Relaxed structures: I4/mmm TiGa3(101) on P63/mmc Ru(0001)

3 cells of TiGa3(101) on 8 of Ru(0001), with [13-1] along [5-4-10]; the film is strained by −1.4% and −4.0% in the plane and +2.3% along its normal. The learned potential PET-MAD placed the film on the substrate, for up to three pairs of terminations. DFT then relaxed up to 6 Å on each side of the interface, with the rest of the substrate held and the rest of the film rigid, and the same atoms of each slab alone.

The interface (36 Ga, 48 Ru and 12 Ti atoms), relaxed in r2SCAN+rVV10:
96
Lattice="-1.3496 7.0126 0 -6.7479 -2.3375 0 0 0 38.4" pbc="T T F"
Ru -6.747 -0.78 6.542
Ru -4.048 -0.78 6.542
Ru -5.397 1.557 6.542
Ru -2.698 1.557 6.542
Ru -6.747 3.895 6.542
Ru -4.048 3.895 6.542
Ru -1.349 3.895 6.542
Ru -2.698 6.232 6.542
Ru -5.398 -1.558 8.594
Ru -6.748 0.779 8.594
Ru -4.049 0.779 8.594
Ru -1.349 0.779 8.594
Ru -5.398 3.117 8.594
Ru -2.699 3.117 8.594
Ru -4.049 5.455 8.594
Ru -1.349 5.455 8.594
Ru -6.749 -0.78 10.745
Ru -4.049 -0.78 10.745
Ru -5.399 1.557 10.745
Ru -2.7 1.557 10.745
Ru -6.749 3.895 10.745
Ru -4.049 3.895 10.745
Ru -1.35 3.895 10.745
Ru -2.7 6.232 10.745
Ru -5.399 -1.549 12.867
Ru -6.75 0.783 12.889
Ru -4.044 0.787 12.874
Ru -1.365 0.786 12.887
Ru -5.392 3.111 12.887
Ru -2.705 3.106 12.874
Ru -1.36 5.448 12.867
Ru -4.054 5.452 12.889
Ru -6.754 3.898 14.929
Ru -6.757 -0.787 14.969
Ru -4.051 -0.766 14.987
Ru -5.382 1.55 15.02
Ru -4.034 3.883 15.02
Ru -1.363 3.889 14.988
Ru -2.698 6.243 14.97
Ru -2.689 1.551 15.092
Ru -5.332 -1.612 17.011
Ru -1.271 5.421 17.011
Ru -4.021 0.745 17.143
Ru -6.767 0.826 17.059
Ru -2.657 3.107 17.145
Ru -5.481 3.163 17.055
Ru -4.101 5.445 17.058
Ru -1.324 0.762 17.215
Ga -6.281 -0.601 19.029
Ga -2.623 5.73 19.029
Ga -4.347 2.504 19.07
Ti -7.067 2.019 19.457
Ti -5.287 5.103 19.456
Ti -2.138 1.227 19.59
Ga -4.688 0.587 20.662
Ga -2.857 3.757 20.662
Ga -7.831 4.515 20.707
Ga -2.395 -0.734 21.423
Ga -0.567 2.432 21.423
Ga -5.525 3.184 21.412
Ga -4.936 -1.311 22.437
Ga -3.135 1.804 22.393
Ga -1.338 4.921 22.437
Ti -0.819 0.467 23.233
Ti -5.768 1.25 23.243
Ti -3.972 4.361 23.243
Ga -3.419 -0.099 24.168
Ga -1.628 3.003 24.168
Ga -6.565 3.785 24.173
Ga -6.014 -0.691 25.025
Ga -4.215 2.426 25.025
Ga -2.416 5.543 25.025
Ga -1.876 1.079 25.914
Ga -6.824 1.858 25.914
Ga -5.025 4.975 25.914
Ti -4.483 0.505 26.789
Ti -2.683 3.622 26.789
Ti -7.632 4.401 26.789
Ga -7.077 -0.073 27.656
Ga -5.278 3.044 27.656
Ga -3.479 6.161 27.656
Ga -4.726 -1.431 28.545
Ga -2.927 1.686 28.545
Ga -1.127 4.803 28.545
Ga -0.572 0.328 29.377
Ga -5.52 1.107 29.377
Ga -3.721 4.224 29.377
Ti -3.167 -0.255 30.316
Ti -1.368 2.862 30.316
Ti -6.316 3.641 30.316
Ga -5.623 -0.911 31.245
Ga -3.824 2.206 31.245
Ga -2.024 5.323 31.245
Ga -1.197 0.69 31.919
Ga -6.145 1.469 31.919
Ga -4.346 4.586 31.919

The strained slab of I4/mmm TiGa3(101) alone (36 Ga and 12 Ti atoms), relaxed in r2SCAN+rVV10:
48
Lattice="-1.3496 7.0126 0 -6.7479 -2.3375 0 0 0 26.88" pbc="T T F"
Ga -6.338 -0.5 6.89
Ga -4.541 2.612 6.89
Ga -2.744 5.733 6.89
Ti -2.078 1.194 7.773
Ti -7.027 1.972 7.775
Ti -5.228 5.088 7.773
Ga -4.663 0.607 8.522
Ga -2.864 3.725 8.518
Ga -7.813 4.503 8.518
Ga -0.448 2.329 9.498
Ga -5.396 3.109 9.498
Ga -3.598 6.226 9.497
Ga -4.932 -1.315 10.402
Ga -3.132 1.802 10.402
Ga -1.333 4.919 10.402
Ti -0.82 0.466 11.32
Ti -5.768 1.245 11.32
Ti -3.969 4.362 11.32
Ga -3.445 -0.095 12.176
Ga -1.645 3.022 12.176
Ga -6.594 3.8 12.176
Ga -6.021 -0.688 13.074
Ga -4.222 2.429 13.074
Ga -2.422 5.546 13.074
Ga -1.882 1.082 13.963
Ga -6.831 1.861 13.963
Ga -5.032 4.978 13.963
Ti -4.489 0.508 14.839
Ti -2.69 3.624 14.839
Ti -7.638 4.404 14.839
Ga -7.084 -0.07 15.705
Ga -5.285 3.047 15.705
Ga -3.485 6.164 15.705
Ga -4.733 -1.428 16.594
Ga -2.933 1.689 16.594
Ga -1.134 4.806 16.594
Ga -0.578 0.331 17.427
Ga -5.527 1.111 17.427
Ga -3.727 4.227 17.427
Ti -3.174 -0.252 18.365
Ti -1.375 2.865 18.365
Ti -6.323 3.644 18.365
Ga -5.63 -0.908 19.294
Ga -3.83 2.209 19.294
Ga -2.031 5.326 19.294
Ga -1.203 0.693 19.969
Ga -6.152 1.472 19.969
Ga -4.352 4.589 19.969

The interface (36 Ga, 48 Ru and 12 Ti atoms), relaxed in r2SCAN+rVV10:
96
Lattice="-1.3496 7.0126 0 -6.7479 -2.3375 0 0 0 40.32" pbc="T T F"
Ru -6.747 -0.78 7.444
Ru -4.048 -0.78 7.444
Ru -5.397 1.557 7.444
Ru -2.698 1.557 7.444
Ru -6.747 3.895 7.444
Ru -4.048 3.895 7.444
Ru -1.349 3.895 7.444
Ru -2.698 6.232 7.444
Ru -5.398 -1.558 9.496
Ru -6.748 0.779 9.496
Ru -4.049 0.779 9.496
Ru -1.349 0.779 9.496
Ru -5.398 3.117 9.496
Ru -2.699 3.117 9.496
Ru -4.049 5.455 9.496
Ru -1.349 5.455 9.496
Ru -6.749 -0.78 11.647
Ru -4.049 -0.78 11.647
Ru -5.399 1.557 11.647
Ru -2.7 1.557 11.647
Ru -6.749 3.895 11.647
Ru -4.049 3.895 11.647
Ru -1.35 3.895 11.647
Ru -2.7 6.232 11.647
Ru -5.403 -1.557 13.789
Ru -6.758 0.783 13.782
Ru -4.045 0.782 13.777
Ru -1.359 0.784 13.782
Ru -5.406 3.123 13.779
Ru -2.696 3.114 13.78
Ru -1.351 5.447 13.777
Ru -4.059 5.456 13.779
Ru -6.75 -0.779 15.904
Ru -4.065 -0.766 15.896
Ru -5.396 1.56 15.883
Ru -2.701 1.556 15.923
Ru -6.768 3.901 15.896
Ru -4.049 3.894 15.898
Ru -1.35 3.897 15.923
Ru -2.701 6.229 15.883
Ru -5.408 3.145 17.927
Ru -4.079 5.446 17.927
Ru -5.376 -1.573 17.986
Ru -6.725 0.775 17.986
Ru -4.084 0.772 17.985
Ru -1.335 0.759 17.987
Ru -2.734 3.136 17.987
Ru -1.362 5.486 17.985
Ga -2.721 1.484 19.962
Ga -1.296 3.951 19.962
Ga -5.258 4.593 20.008
Ga -6.658 -0.832 20.077
Ga -5.396 1.896 20.115
Ga -2.991 6.062 20.115
Ti -4.415 -0.074 21.498
Ti -7.542 3.859 21.497
Ti -3.006 3.293 21.692
Ga -1.883 0.627 22.334
Ga -6.883 1.317 22.334
Ga -5.146 4.529 22.601
Ga -6.131 -1.136 23.212
Ga -4.365 1.905 23.311
Ga -2.483 5.165 23.311
Ga -1.736 2.561 24.117
Ga -3.476 -0.527 24.166
Ga -6.68 3.275 24.166
Ti -4.042 3.891 25.045
Ti -0.875 0.028 25.055
Ti -5.861 0.742 25.055
Ga -3.234 1.349 25.935
Ga -1.435 4.465 25.935
Ga -6.383 5.245 25.935
Ga -0.628 1.919 26.821
Ga -5.577 2.698 26.821
Ga -3.777 5.815 26.821
Ga -4.764 0.154 27.711
Ga -2.965 3.271 27.711
Ga -7.913 4.05 27.711
Ti -2.168 0.732 28.557
Ti -7.116 1.511 28.557
Ti -5.317 4.628 28.557
Ga -6.295 -1.039 29.481
Ga -4.496 2.078 29.481
Ga -2.696 5.195 29.481
Ga -3.626 -0.502 30.357
Ga -1.827 2.614 30.357
Ga -6.775 3.394 30.357
Ga -1.055 0.093 31.314
Ga -6.004 0.872 31.314
Ga -4.204 3.988 31.314
Ti -5.25 -1.642 32.082
Ti -3.45 1.475 32.082
Ti -1.651 4.592 32.082
Ga -0.925 2.095 32.974
Ga -5.873 2.874 32.974
Ga -4.074 5.991 32.974

The strained slab of I4/mmm TiGa3(101) alone (36 Ga and 12 Ti atoms), relaxed in r2SCAN+rVV10:
48
Lattice="-1.3496 7.0126 0 -6.7479 -2.3375 0 0 0 26.88" pbc="T T F"
Ga -2.606 0.984 6.858
Ga -0.8 4.099 6.86
Ga -5.743 4.873 6.861
Ga -7.056 -0.605 7.544
Ga -5.251 2.509 7.544
Ga -3.451 5.633 7.544
Ti -4.61 0.06 8.481
Ti -2.809 3.181 8.481
Ti -7.755 3.96 8.482
Ga -2.007 0.639 9.426
Ga -6.954 1.418 9.427
Ga -5.154 4.533 9.428
Ga -6.155 -1.123 10.255
Ga -4.354 1.993 10.254
Ga -2.554 5.111 10.255
Ga -3.58 -0.531 11.148
Ga -1.78 2.586 11.148
Ga -6.728 3.365 11.148
Ti -0.958 0.032 12.031
Ti -5.906 0.811 12.031
Ti -4.107 3.928 12.03
Ga -5.097 -1.732 12.921
Ga -3.297 1.385 12.921
Ga -1.498 4.501 12.921
Ga -0.691 1.955 13.807
Ga -5.64 2.734 13.807
Ga -3.841 5.851 13.807
Ga -4.827 0.19 14.697
Ga -3.028 3.307 14.697
Ga -7.976 4.086 14.697
Ti -2.231 0.768 15.544
Ti -7.179 1.547 15.544
Ti -5.38 4.663 15.544
Ga -6.358 -1.003 16.468
Ga -4.559 2.114 16.468
Ga -2.76 5.231 16.468
Ga -3.689 -0.466 17.343
Ga -1.89 2.65 17.343
Ga -6.838 3.43 17.343
Ga -1.118 0.128 18.3
Ga -6.067 0.908 18.3
Ga -4.267 4.024 18.3
Ti -5.313 -1.606 19.068
Ti -3.513 1.511 19.068
Ti -1.714 4.628 19.068
Ga -0.988 2.131 19.96
Ga -5.937 2.91 19.96
Ga -4.137 6.027 19.96
